Relaxed structures from a DFT study of these cases:
- cleavage on the (110) plane of PbTe (Fm-3m)
- the (110) surface of PbTe (Fm-3m)

They can include metastable forms, forms that only their symmetry keeps from distorting, and reference structures, such as a clean host or a free molecule. Many lattices were held, and may come from another functional. Learned potentials proposed many of the starting structures, and made any amorphous part.

A slab (7 Pb and 7 Te atoms), relaxed in r2SCAN with the first 2 atoms held:
14
Lattice="4.6211 0 0 0 6.5353 0 0 0 26.4" pbc="T T F"
Te 2.311 0 13.182
Pb 2.311 3.268 13.182
Te 0 3.268 6.228
Pb 0 0 6.468
Pb 2.311 3.268 8.325
Te 2.311 0 8.5
Te 0 3.268 10.886
Pb 0 0 10.962
Pb 0 0 15.402
Te 0 3.268 15.477
Te 2.311 0 17.864
Pb 2.311 3.268 18.039
Pb 0 0 19.895
Te 0 3.268 20.135

A slab (7 Pb and 7 Te atoms), relaxed in r2SCAN with the first 2 atoms held:
14
Lattice="4.6211 0 0 0 6.5353 0 0 0 26.4" pbc="T T F"
Te 2.311 0 13.182
Pb 2.311 3.268 13.182
Te 4.618 3.274 6.276
Pb 4.616 0.222 6.508
Pb 2.315 3.331 8.345
Te 2.304 0.025 8.521
Te 4.612 3.279 11.005
Pb 0.006 0.075 11.085
Te 4.618 3.261 15.652
Pb 0.025 6.466 15.704
Te 2.325 0.021 17.838
Pb 2.345 3.276 17.836
Te 4.586 3.703 20.384
Pb 2.278 5.668 20.756

A slab (14 Pb and 14 Te atoms), relaxed in r2SCAN with the first 4 atoms held:
28
Lattice="0 6.5353 0 -9.2423 0 0 0 0 26.4" pbc="T T F"
Te -6.932 0 13.182
Te -2.311 0 13.182
Pb -6.932 3.268 13.182
Pb -2.311 3.268 13.182
Te -4.629 3.272 6.271
Te -0.008 3.272 6.271
Pb -4.63 0.216 6.516
Pb -0.008 0.216 6.516
Pb -6.936 3.332 8.341
Pb -2.315 3.332 8.341
Te -6.941 0.026 8.529
Te -2.32 0.026 8.529
Te -4.634 3.276 11.004
Te -0.013 3.276 11.004
Pb -9.239 0.067 11.087
Pb -4.618 0.067 11.087
Te -4.629 3.246 15.649
Te -0.008 3.246 15.649
Pb -9.235 6.454 15.701
Pb -4.614 6.454 15.701
Te -6.933 0.006 17.832
Te -2.312 0.006 17.832
Pb -6.89 3.256 17.833
Pb -2.269 3.256 17.833
Te -4.68 3.701 20.387
Te -0.059 3.701 20.387
Pb -6.988 5.666 20.752
Pb -2.367 5.666 20.752

A slab (14 Pb and 14 Te atoms), relaxed in r2SCAN with the first 8 atoms held:
28
Lattice="4.6211 -6.5353 0 4.6211 6.5353 0 0 0 28.7" pbc="T T F"
Pb 2.311 -3.268 13.182
Te 2.311 0 13.182
Te 6.932 0 13.182
Pb 2.311 3.268 13.182
Te 4.621 -3.268 15.492
Pb 0 0 15.492
Pb 4.621 0 15.492
Te 4.621 3.268 15.492
Te 4.619 3.4 6.298
Pb 4.626 6.334 6.557
Te 2.32 0.017 8.549
Te 6.915 0.016 8.535
Pb 2.508 3.203 8.543
Pb 6.738 3.203 8.544
Pb 4.614 -6.491 10.723
Te 4.624 3.269 10.781
Te 4.611 -3.253 10.903
Pb 4.636 -0.138 10.928
Pb 2.325 3.129 17.747
Te 2.301 0.015 17.771
Te 6.934 0.002 17.894
Pb 2.303 -3.223 17.952
Te 4.631 -3.251 20.125
Pb 4.818 -0.064 20.131
Pb 9.049 -0.065 20.131
Te 4.605 3.284 20.14
Pb 6.937 3.066 22.117
Te 6.93 0.132 22.376

A slab (14 Pb and 14 Te atoms), relaxed in r2SCAN with the first 8 atoms held:
28
Lattice="0 6.5353 0 -9.2423 0 0 0 0 28.7" pbc="T T F"
Te -6.931 0 13.182
Te -2.31 0 13.182
Pb -6.931 3.268 13.182
Pb -2.31 3.268 13.182
Pb -4.621 0 15.492
Pb 0 0 15.492
Te -4.621 3.268 15.492
Te 0 3.268 15.492
Te -4.624 3.276 6.3
Pb -4.623 6.439 6.572
Te -6.924 0.002 8.544
Te -2.31 0.004 8.528
Pb -6.727 3.228 8.537
Pb -2.507 3.23 8.54
Pb -4.603 6.53 10.738
Te -4.617 3.271 10.806
Te -0.011 3.274 10.927
Pb 0 6.467 10.962
Te -6.927 0.004 17.745
Pb -6.925 3.288 17.706
Pb -2.324 3.276 17.943
Te -2.319 6.529 17.872
Pb -4.423 0.028 20.145
Pb -0.203 0.026 20.132
Te -4.622 3.264 20.146
Te -0.009 3.262 20.134
Pb -2.309 3.34 22.105
Te -2.305 6.522 22.375
